Relaxed structures from a DFT study of these cases:
- Al on In's site with added H near the interface of amorphous HfO2 on amorphous In3GaZn2O8
- Al on In's site near the interface of amorphous HfO2 on amorphous In3GaZn2O8

They can include metastable forms and reference structures, such as a clean host or a free molecule. Learned potentials proposed many of the starting structures, and made any amorphous part.

A periodic cell (AlGa10Hf40In29O160Zn20, charge +1, net moment 1 μB), relaxed in r2SCAN:
260
Lattice="11 0 0 0 11 0 0 0 26.6804" pbc="T T T"
O 7.915 0.966 -0.001
O 4.345 5.727 0.347
In 1.721 9.249 0.288
O 5.067 10.997 0.527
Ga 0.845 4.082 0.749
O 3.472 8.253 0.743
O 10.512 5.388 0.93
In 9.632 1.83 0.967
Zn 5.06 1.873 1.066
O 0.402 7.779 1.147
O 6.999 5.305 1.453
Zn 6.911 7.403 1.452
O 7.429 9.634 1.486
O 8.86 7.334 1.63
In 9.62 9.385 1.822
O 0.568 2.614 1.913
O 0.705 10.199 1.938
In 1.864 0.95 2.028
O 1.941 5.03 2.021
In 4.854 9.499 1.977
In 3.658 6.493 2.125
Zn 7.223 0.426 2.222
O 3.558 2.168 2.383
In 8.88 5.259 2.354
Ga 0.736 6.447 2.422
O 9.231 0.404 2.502
O 6.394 2.265 2.534
Zn 5.918 4.111 2.46
O 9.121 3.195 2.789
O 5.379 7.602 2.792
O 3.135 10.411 2.97
Zn 3.04 3.78 3.325
O 2.12 7.329 3.314
O 4.603 5.012 3.496
O 5.818 10.713 3.521
O 10.532 5.87 3.693
Zn 4.301 0.89 3.775
In 1.552 9.24 3.751
O 10.269 9.082 3.929
Zn 7.726 2.397 3.985
In 10.98 3.424 3.953
O 0.691 1.282 4.223
O 7.934 5.612 4.282
In 9.963 0.132 4.542
In 5.765 6.564 4.683
In 9.244 7.37 4.696
O 1.866 3.829 4.84
O 7.274 8.088 4.911
O 8.032 0.699 5.001
In 6.663 9.965 5.312
O 3.525 1.461 5.392
O 7.069 3.092 5.703
O 9.858 3.562 5.69
O 3.823 6.847 5.777
O 1.844 9.169 5.809
Ga 8.107 4.621 5.879
In 1.546 1.454 6.155
In 2.521 5.207 6.275
O 4.722 9.79 6.257
O 6.361 5.514 6.383
O 10.743 0.072 6.532
Ga 3.411 8.473 6.525
O 9.902 7.875 6.6
Ga 4.254 0.513 6.792
Zn 5.489 3.62 6.888
In 7.653 1.45 7.035
Zn 0.312 9.163 7.011
O 7.465 10.366 7.213
O 0.724 5.122 7.315
O 5.571 1.616 7.388
Al 10.423 3.797 7.437
O 8.95 5.135 7.479
O 3.811 4.271 7.554
O 2.715 0.555 7.794
O 0.745 2.446 7.861
Ga 9.142 6.921 7.947
O 9.17 2.468 8.037
Zn 6.25 6.105 8.162
O 3.091 8.304 8.339
In 10.382 0.598 8.543
O 7.533 7.487 8.739
O 6.354 4.126 8.822
O 0.599 9.762 8.899
Zn 0.86 5.637 9.132
In 7.086 9.629 9.074
Zn 2.071 2.159 9.327
O 10.386 6.991 9.301
Zn 5.477 1.349 9.398
In 2.753 10.122 9.357
O 7.37 1.295 9.574
In 4.364 4.44 9.638
O 5.006 10.442 9.557
In 8.116 3.476 9.694
O 9.118 10.04 9.694
O 10.224 4.351 9.785
O 5.159 6.457 9.783
O 4 2.434 9.862
O 2.51 5.477 10.107
Ga 10.598 8.759 10.245
In 3.316 7.409 10.251
O 10.456 1.254 10.48
O 2.285 0.585 10.701
Ga 9.763 5.969 10.9
O 1.23 7.767 10.852
In 6.894 7.06 11.016
O 6.668 9.127 11.125
In 8.528 0.604 11.174
O 1.69 3.027 11.201
O 7.994 5.275 11.165
O 9.12 7.698 11.335
O 3.497 9.116 11.441
Ga 5.112 10.074 11.531
In 10.648 3.079 11.597
O 8.539 2.735 11.699
Zn 0.743 0.373 11.784
In 3.59 1.933 11.9
O 4.099 4.126 12.046
O 10.849 9.683 12.063
O 5.447 0.871 12.181
In 2.081 4.846 12.151
O 10.863 5.237 12.238
O 5.457 6.792 12.576
In 1.364 8.313 12.831
Zn 8.104 4.184 12.922
O 8.145 10.793 13.021
O 10.834 1.513 13.13
In 9.144 8.824 13.085
Ga 5.053 5.151 13.224
O 2.258 6.456 13.5
O 2.664 0.978 13.552
O 5.189 9.853 13.626
O 6.431 4.08 13.774
O 10.667 7.513 13.931
O 1.245 3.856 13.968
Zn 5.843 8.038 14.003
Hf 6.341 0.432 14.192
O 7.726 7.886 14.181
O 9.318 4.471 14.427
Hf 0.085 5.606 14.427
Zn 3.413 10.33 14.371
Zn 9.704 0.673 14.521
Hf 1.258 1.952 14.637
O 2.223 8.784 14.716
O 4.366 5.327 14.979
O 5.199 1.949 15.064
O 0.43 0.037 15.405
O 8.049 0.456 15.391
Hf 3.108 6.956 15.4
O 10.318 2.47 15.562
Zn 8.359 6.844 15.59
Hf 5.825 3.914 15.744
O 4.853 8.002 15.682
O 1.52 5.822 15.991
O 5.81 10.772 16.149
O 2.419 2.389 16.228
O 9.999 5.991 16.265
O 3.072 10.764 16.289
O 7.454 2.809 16.401
O 7.093 5.409 16.35
Hf 9.157 3.969 16.509
Hf 1.335 9.761 16.68
Hf 4.329 1.242 16.84
O 7.601 7.945 17.092
Hf 5.775 8.963 17.202
Hf 7.776 0.936 17.313
O 4.651 3.42 17.308
O 2.457 7.87 17.313
O 10.767 8.327 17.391
O 0.082 4.089 17.589
Hf 0.637 6.475 17.729
O 9.459 10.705 17.677
Hf 1.983 3.348 17.907
O 9.266 2.116 18.189
O 5.923 1.29 18.305
O 8.598 4.689 18.295
Hf 7.051 6.069 18.34
O 5.268 7.399 18.418
Hf 9.007 8.836 18.368
O 4.467 9.92 18.526
O 7.201 10.051 18.52
O 1.277 10.687 18.472
O 3.346 1.918 18.672
O 2.16 5.185 18.759
O 0.886 2.15 19.131
Hf 10.477 0.576 19.236
O 5.946 4.842 19.309
Hf 5.221 3.022 19.432
Hf 3.576 8.165 19.381
Hf 10.05 3.686 19.466
O 10.663 5.867 19.529
O 8.319 7.199 19.513
O 1.453 7.717 19.741
O 9.995 9.501 20.013
Hf 5.887 10.716 20.046
Hf 2.493 0.692 20.09
O 6.813 2.456 20.491
O 4.501 1.05 20.727
O 9.805 1.942 20.697
Hf 1.512 5.78 20.679
O 3.6 6.602 20.679
O 2.697 9.714 20.734
O 8.726 4.497 20.783
O 5.069 9.051 20.91
O 0.626 0.192 21.009
O 4.282 3.7 21.141
O 0.48 3.986 21.061
Hf 9.274 6.356 21.172
Hf 0.688 9.083 21.212
O 7.319 10.669 21.396
O 2.285 1.928 21.726
O 0.087 6.985 21.901
Hf 7.467 3.476 22.004
Hf 0.3 2.134 22.099
O 8.015 7.63 22.112
Hf 4.392 5.499 22.226
O 6.407 5.207 22.389
O 2.252 5.638 22.564
Hf 3.9 9.131 22.6
Hf 4.138 2.151 22.658
Hf 8.194 9.544 22.686
O 1.955 8.563 22.83
O 10.211 9.412 22.811
O 4.189 0.03 23.121
O 8.851 5.392 23.119
O 6.18 2.351 23.263
O 8.889 2.612 23.282
O 4.804 7.369 23.284
O 4.032 4.053 23.628
O 0.598 0.67 23.741
O 0.437 3.243 23.823
Hf 7.249 6.596 23.823
Hf 1.346 6.872 23.856
O 7.263 8.658 24.284
O 8.608 10.928 24.282
Hf 9.731 4.195 24.546
O 3.213 1.834 24.568
Hf 7.51 1.712 24.704
Hf 10.502 10.246 24.714
O 6.128 0.191 24.941
O 10.921 5.907 24.924
O 3.742 9.192 24.867
O 5.747 5.784 25.01
O 2.8 6.303 25.075
Hf 4.121 0.113 25.271
Hf 1.178 1.888 25.287
O 0.583 8.501 25.259
O 8.053 3.513 25.508
O 8.38 6.288 25.533
Hf 3.877 4.305 25.603
Hf 4.482 7.378 25.61
Hf 7.277 9.883 26.092
O 10.842 0.562 26.224
O 10.604 3.122 26.205
O 9.288 9.145 26.237
O 5.321 3.134 26.337
O 2.177 3.511 26.289
Zn 6.781 4.708 26.319
Hf 10.024 7.109 26.374
O 2.382 0.304 26.523
O 6.038 8.281 26.579

A periodic cell (AlGa10Hf40In29O160Zn20, charge +2), relaxed in r2SCAN:
260
Lattice="11 0 0 0 11 0 0 0 26.6804" pbc="T T T"
O 7.91 0.947 0.015
O 4.342 5.74 0.342
In 1.708 9.254 0.284
O 5.054 0.011 0.54
O 3.462 8.259 0.732
Ga 0.834 4.079 0.76
O 10.498 5.39 0.936
In 9.639 1.822 0.971
Zn 5.005 1.879 1.088
O 0.379 7.79 1.152
O 7.011 5.319 1.451
Zn 6.905 7.414 1.47
O 7.408 9.626 1.494
O 8.844 7.339 1.65
In 9.617 9.386 1.811
O 0.541 2.619 1.925
O 0.683 10.22 1.929
In 1.847 0.969 2.021
O 1.935 5.034 2.021
In 4.821 9.499 1.974
In 3.652 6.499 2.122
Zn 7.182 0.437 2.169
O 3.542 2.17 2.432
Zn 5.897 4.113 2.403
In 8.878 5.252 2.384
Ga 0.729 6.45 2.421
O 9.187 0.402 2.489
O 6.404 2.271 2.518
O 5.371 7.607 2.79
O 9.12 3.2 2.883
O 3.107 10.417 2.955
Zn 3.023 3.804 3.342
O 2.113 7.344 3.295
O 4.612 5.006 3.479
O 5.784 10.726 3.516
O 10.525 5.888 3.697
In 1.52 9.247 3.729
Zn 4.235 0.864 3.826
O 10.237 9.104 3.917
Zn 7.67 2.395 4.006
In 10.963 3.445 4.04
O 0.645 1.321 4.252
O 7.949 5.605 4.335
In 9.923 0.15 4.53
In 5.749 6.541 4.697
In 9.214 7.391 4.68
O 1.867 3.859 4.865
O 7.234 8.08 4.922
O 7.987 0.698 5.004
In 6.598 9.954 5.317
O 3.46 1.377 5.46
O 3.803 6.828 5.741
O 7.137 3.105 5.767
O 1.814 9.211 5.771
O 9.984 3.727 5.864
Ga 8.216 4.622 5.936
In 1.494 1.427 6.208
In 2.506 5.213 6.312
O 4.679 9.722 6.329
O 6.347 5.484 6.409
O 10.687 0.115 6.529
Ga 3.327 8.424 6.527
O 9.906 7.905 6.564
Ga 4.183 0.436 6.876
Zn 5.532 3.612 6.88
Zn 0.287 9.22 6.969
In 7.647 1.41 7.063
O 7.424 10.339 7.206
O 5.534 1.591 7.359
O 3.842 4.228 7.519
O 8.927 5.206 7.568
O 0.866 5.307 7.573
Al 10.515 3.955 7.741
O 2.651 0.423 7.889
O 0.774 2.482 7.92
Ga 9.176 6.992 7.941
O 9.157 2.436 8.057
Zn 6.317 6.098 8.192
O 2.795 8.066 8.273
In 10.366 0.644 8.559
O 7.564 7.52 8.744
O 6.316 4.101 8.808
O 0.487 9.79 8.859
Zn 1.423 6.66 8.968
In 7.033 9.63 9.077
Zn 2.108 2 9.313
O 10.443 7.06 9.281
Zn 5.421 1.321 9.377
In 2.617 9.818 9.477
O 7.314 1.269 9.582
In 4.32 4.464 9.595
O 4.979 10.397 9.556
In 8.059 3.446 9.687
O 10.14 4.257 9.686
O 9.044 10.068 9.721
O 5.27 6.45 9.834
O 3.984 2.437 9.865
O 2.637 5.651 10.225
Ga 10.511 8.839 10.252
O 10.464 1.201 10.533
O 2.286 0.481 10.686
Ga 9.845 5.925 10.742
O 1.328 8.018 10.715
In 7.023 7.065 11.019
O 8.059 5.272 11.122
In 3.733 7.224 11.083
O 6.647 9.102 11.148
In 8.501 0.605 11.197
O 1.67 2.96 11.192
O 9.183 7.686 11.317
In 10.613 3.068 11.529
Ga 5.149 10.141 11.536
O 3.537 9.191 11.552
O 8.506 2.723 11.693
Zn 0.809 0.436 11.891
In 3.579 1.927 11.902
O 4.073 4.089 12.06
In 2.041 4.795 12.118
O 10.876 5.235 12.15
O 10.835 9.733 12.085
O 5.447 0.903 12.192
O 5.392 6.784 12.523
In 1.329 8.343 12.791
Zn 8.06 4.207 12.874
O 8.086 10.749 13.016
O 10.777 1.535 13.145
In 9.133 8.826 13.085
Ga 4.994 5.122 13.245
O 2.592 6.601 13.177
O 2.535 0.953 13.481
O 5.199 9.875 13.654
O 6.406 4.105 13.771
O 1.217 3.916 13.948
O 10.691 7.497 13.862
O 7.718 7.72 14.039
Zn 5.861 8.064 13.976
Hf 6.354 0.434 14.212
Zn 3.37 10.363 14.319
O 9.202 4.572 14.393
Hf 10.965 5.585 14.375
Zn 9.742 0.705 14.637
Hf 1.179 2.014 14.689
O 2.228 8.774 14.669
O 4.319 5.303 14.982
O 5.175 1.934 15.059
Hf 3.131 6.996 15.342
O 8.066 0.402 15.399
O 0.466 10.966 15.367
Zn 8.28 6.744 15.549
O 10.387 2.422 15.621
Hf 5.808 3.9 15.749
O 4.889 7.989 15.659
O 1.474 5.919 15.822
O 2.441 2.388 16.209
O 5.841 10.778 16.171
O 9.976 5.956 16.25
O 3.097 10.742 16.26
O 7.465 2.79 16.358
Hf 9.215 3.88 16.433
O 6.979 5.432 16.363
Hf 1.353 9.746 16.666
Hf 4.339 1.211 16.843
O 7.63 7.948 17.038
Hf 5.8 8.947 17.196
Hf 7.781 0.914 17.321
O 4.654 3.401 17.326
O 2.491 7.84 17.273
O 10.793 8.301 17.363
O 0.126 4.099 17.562
Hf 0.648 6.436 17.653
O 9.476 10.694 17.665
Hf 2.014 3.323 17.907
O 9.242 2.097 18.223
O 8.617 4.656 18.227
O 5.94 1.275 18.317
Hf 7.056 6.048 18.331
Hf 9.036 8.814 18.333
O 5.301 7.388 18.416
O 4.48 9.906 18.515
O 7.217 10.028 18.515
O 1.288 10.679 18.463
O 3.355 1.881 18.666
O 2.173 5.187 18.705
O 0.887 2.144 19.118
Hf 10.483 0.567 19.233
O 5.984 4.809 19.32
Hf 5.23 2.993 19.442
Hf 10.062 3.68 19.435
Hf 3.593 8.152 19.372
O 10.674 5.869 19.489
O 8.335 7.19 19.483
O 1.48 7.72 19.732
O 10.011 9.485 19.993
Hf 5.898 10.695 20.04
Hf 2.501 0.672 20.09
O 6.824 2.448 20.506
Hf 1.523 5.782 20.642
O 3.617 6.572 20.648
O 4.517 1.039 20.725
O 9.823 1.946 20.702
O 8.722 4.495 20.739
O 2.712 9.705 20.733
O 5.076 9.035 20.907
O 0.634 0.184 21.004
O 0.492 3.991 21.035
O 4.283 3.69 21.136
Hf 9.285 6.349 21.138
Hf 0.697 9.073 21.196
O 7.331 10.66 21.389
O 2.297 1.921 21.719
O 0.094 6.979 21.875
Hf 7.492 3.481 22.005
Hf 0.316 2.14 22.088
O 8.028 7.615 22.099
Hf 4.39 5.491 22.218
O 6.407 5.198 22.384
O 2.254 5.638 22.54
Hf 3.902 9.131 22.597
Hf 4.146 2.147 22.657
Hf 8.201 9.529 22.674
O 1.958 8.559 22.827
O 10.215 9.406 22.803
O 4.19 0.031 23.123
O 8.85 5.361 23.093
O 6.191 2.353 23.266
O 8.892 2.602 23.293
O 4.798 7.362 23.275
O 4.035 4.05 23.628
O 0.6 0.669 23.737
O 0.435 3.246 23.82
Hf 7.252 6.581 23.803
Hf 1.349 6.862 23.835
O 7.259 8.644 24.272
O 8.603 10.91 24.286
Hf 9.726 4.193 24.549
O 3.215 1.838 24.573
Hf 7.514 1.706 24.698
Hf 10.507 10.243 24.702
O 6.126 0.186 24.947
O 10.925 5.905 24.916
O 3.747 9.193 24.863
O 5.753 5.788 25.007
O 2.803 6.297 25.061
Hf 4.117 0.114 25.272
Hf 1.173 1.891 25.282
O 0.579 8.495 25.257
O 8.047 3.499 25.516
O 8.392 6.267 25.512
Hf 3.862 4.309 25.603
Hf 4.482 7.377 25.6
Hf 7.28 9.868 26.066
O 10.836 0.561 26.216
O 10.597 3.122 26.208
O 9.282 9.134 26.24
O 2.169 3.51 26.297
Zn 6.784 4.715 26.312
O 5.301 3.161 26.386
Hf 10.028 7.099 26.364
O 2.377 0.308 26.525
O 6.044 8.281 26.58

A periodic cell (AlGa10Hf40In29O160Zn20), relaxed in r2SCAN:
260
Lattice="11 0 0 0 11 0 0 0 26.6804" pbc="T T T"
O 7.916 0.956 0.012
O 4.351 5.723 0.345
In 1.726 9.245 0.283
O 5.058 0.005 0.535
O 3.476 8.252 0.744
Ga 0.853 4.079 0.752
O 10.519 5.387 0.935
In 9.636 1.83 0.968
Zn 5.055 1.88 1.071
O 0.408 7.776 1.146
O 7.003 5.309 1.456
Zn 6.915 7.407 1.454
O 7.432 9.629 1.485
O 8.865 7.333 1.629
In 9.621 9.386 1.821
O 0.573 2.613 1.921
O 0.707 10.198 1.937
In 1.869 0.948 2.023
O 1.946 5.03 2.022
In 4.855 9.501 1.976
In 3.661 6.494 2.12
Zn 7.223 0.431 2.202
O 3.558 2.169 2.392
In 8.885 5.261 2.358
Ga 0.739 6.446 2.423
O 9.232 0.405 2.506
O 6.4 2.274 2.531
Zn 5.922 4.118 2.465
O 9.124 3.197 2.795
O 5.38 7.604 2.792
O 3.134 10.41 2.974
Zn 3.043 3.782 3.333
O 2.124 7.33 3.312
O 4.604 5.017 3.498
O 5.821 10.72 3.515
O 10.533 5.877 3.695
Zn 4.296 0.885 3.787
In 1.549 9.239 3.752
O 10.266 9.086 3.929
Zn 7.724 2.398 3.991
In 10.98 3.422 3.965
O 0.687 1.285 4.234
O 7.933 5.618 4.284
In 9.958 0.134 4.552
In 5.76 6.573 4.689
In 9.242 7.374 4.7
O 1.865 3.845 4.841
O 7.271 8.098 4.905
O 8.029 0.706 5.009
In 6.659 9.974 5.313
O 3.522 1.467 5.399
O 7.064 3.099 5.707
O 9.856 3.575 5.698
O 3.818 6.86 5.779
O 1.832 9.171 5.809
Ga 8.103 4.628 5.884
In 1.539 1.451 6.17
O 4.713 9.801 6.246
In 2.515 5.217 6.286
O 6.358 5.525 6.386
O 10.731 0.08 6.543
Ga 3.404 8.486 6.53
O 9.895 7.887 6.6
Ga 4.25 0.521 6.805
Zn 5.487 3.628 6.901
Zn 0.306 9.172 7.024
In 7.643 1.457 7.053
O 7.45 10.374 7.216
O 0.716 5.138 7.317
O 5.562 1.628 7.401
Al 10.417 3.811 7.453
O 8.944 5.152 7.479
O 3.81 4.286 7.559
O 2.702 0.548 7.788
O 0.741 2.459 7.866
O 9.162 2.48 8.039
Ga 9.129 6.94 7.951
Zn 6.243 6.113 8.171
O 3.081 8.32 8.34
In 10.374 0.607 8.562
O 7.52 7.505 8.731
O 6.347 4.135 8.823
O 0.588 9.771 8.904
Zn 0.841 5.649 9.14
In 7.074 9.65 9.086
O 10.373 7.013 9.303
Zn 5.466 1.366 9.428
Zn 2.04 2.179 9.356
In 2.737 10.138 9.371
O 7.363 1.306 9.579
O 4.985 10.46 9.551
In 8.114 3.493 9.698
In 4.356 4.446 9.653
O 9.106 10.061 9.698
O 10.22 4.365 9.775
O 5.147 6.465 9.787
O 3.979 2.443 9.871
O 2.5 5.491 10.094
In 3.304 7.419 10.249
Ga 10.588 8.78 10.266
O 10.451 1.279 10.49
O 2.258 0.604 10.702
Ga 9.752 5.999 10.899
O 1.222 7.778 10.857
In 6.883 7.075 11.028
O 7.986 5.299 11.138
O 6.625 9.125 11.108
In 8.534 0.635 11.192
O 1.672 3.056 11.203
O 9.111 7.726 11.349
O 3.473 9.133 11.436
Ga 5.089 10.089 11.54
In 10.636 3.097 11.629
O 8.525 2.768 11.702
Zn 0.749 0.408 11.846
In 3.557 1.946 11.925
O 4.085 4.144 12.032
In 2.07 4.877 12.147
O 10.85 9.706 12.056
O 5.412 0.881 12.175
O 10.856 5.271 12.224
O 5.452 6.798 12.585
In 1.39 8.357 12.835
Zn 8.095 4.235 12.917
O 8.058 10.77 12.979
O 10.801 1.53 13.148
In 9.15 8.866 13.11
Ga 5.039 5.154 13.225
O 2.278 6.489 13.482
O 2.596 1.002 13.553
O 5.161 9.857 13.627
O 6.414 4.07 13.75
O 10.691 7.577 13.936
O 1.224 3.912 13.955
Zn 5.854 8.053 14.005
Hf 6.352 0.41 14.188
O 7.735 7.885 14.178
O 9.246 4.671 14.409
Hf 0.076 5.67 14.414
Zn 3.377 10.393 14.37
Zn 9.766 0.746 14.683
Hf 1.178 2.044 14.696
O 2.268 8.782 14.728
O 4.354 5.304 14.974
O 5.213 1.932 15.058
O 8.068 0.409 15.383
Hf 3.134 6.954 15.399
O 0.471 10.951 15.376
Zn 8.342 6.76 15.552
O 10.416 2.437 15.672
Hf 5.851 3.904 15.732
O 4.886 7.981 15.692
O 1.534 5.838 15.978
O 2.463 2.411 16.227
O 5.832 10.759 16.157
O 7.007 5.446 16.349
O 10.039 5.992 16.284
O 3.097 10.764 16.312
O 7.514 2.804 16.351
Hf 9.262 3.913 16.413
Hf 1.354 9.753 16.668
Hf 4.353 1.239 16.833
O 7.636 7.929 17.083
Hf 5.813 8.941 17.205
Hf 7.799 0.926 17.311
O 4.713 3.403 17.317
O 2.508 7.845 17.338
O 10.806 8.311 17.398
O 0.108 4.101 17.625
Hf 0.646 6.447 17.723
O 9.489 10.685 17.66
Hf 1.987 3.327 17.918
O 8.618 4.644 18.225
O 5.951 1.281 18.307
O 9.219 2.06 18.294
Hf 7.086 6.028 18.332
Hf 9.036 8.816 18.345
O 5.297 7.386 18.427
O 4.497 9.901 18.54
O 7.231 10.041 18.523
O 1.288 10.675 18.483
O 3.363 1.912 18.676
O 2.185 5.164 18.77
O 0.885 2.13 19.14
Hf 10.475 0.557 19.249
O 5.977 4.829 19.339
Hf 3.587 8.144 19.347
Hf 5.242 3.011 19.429
Hf 10.03 3.666 19.45
O 10.669 5.859 19.538
O 8.345 7.184 19.503
O 1.46 7.702 19.75
O 10.004 9.487 20.016
Hf 5.913 10.709 20.044
Hf 2.505 0.668 20.075
O 6.816 2.434 20.515
O 4.515 1.034 20.727
O 9.822 1.931 20.74
Hf 1.519 5.766 20.672
O 3.614 6.601 20.679
O 2.721 9.693 20.73
O 8.707 4.497 20.758
O 5.109 9.054 20.933
O 0.647 0.175 21.017
O 4.291 3.69 21.14
O 0.48 3.982 21.063
Hf 9.288 6.345 21.156
Hf 0.705 9.069 21.203
O 7.349 10.672 21.398
O 2.305 1.917 21.715
O 0.095 6.975 21.912
Hf 7.481 3.468 22.007
Hf 0.327 2.134 22.09
O 8.028 7.618 22.111
Hf 4.401 5.489 22.21
O 6.414 5.197 22.396
Hf 4.149 2.14 22.648
O 2.263 5.628 22.561
Hf 3.915 9.125 22.584
Hf 8.207 9.533 22.681
O 1.965 8.557 22.831
O 10.22 9.407 22.816
O 4.197 0.023 23.124
O 8.858 5.37 23.113
O 6.186 2.349 23.276
O 8.881 2.608 23.308
O 4.809 7.359 23.291
O 4.039 4.048 23.625
O 0.612 0.661 23.747
O 0.436 3.236 23.828
Hf 7.259 6.584 23.815
Hf 1.353 6.865 23.842
O 7.272 8.646 24.284
O 8.61 10.919 24.291
O 3.217 1.83 24.567
Hf 9.732 4.191 24.554
Hf 7.511 1.711 24.712
Hf 10.509 10.244 24.709
O 6.132 0.181 24.949
O 10.932 5.902 24.924
O 3.745 9.189 24.873
O 5.759 5.78 25.013
O 2.806 6.297 25.073
Hf 4.124 0.109 25.269
Hf 1.182 1.886 25.286
O 0.588 8.497 25.26
O 8.065 3.503 25.538
O 8.395 6.275 25.526
Hf 3.881 4.302 25.595
Hf 4.488 7.373 25.599
Hf 7.288 9.872 26.085
O 10.842 0.563 26.225
O 10.615 3.122 26.214
O 9.296 9.138 26.24
O 5.325 3.132 26.336
O 2.186 3.506 26.294
Zn 6.783 4.704 26.323
Hf 10.036 7.105 26.371
O 2.383 0.301 26.525
O 6.041 8.28 26.578
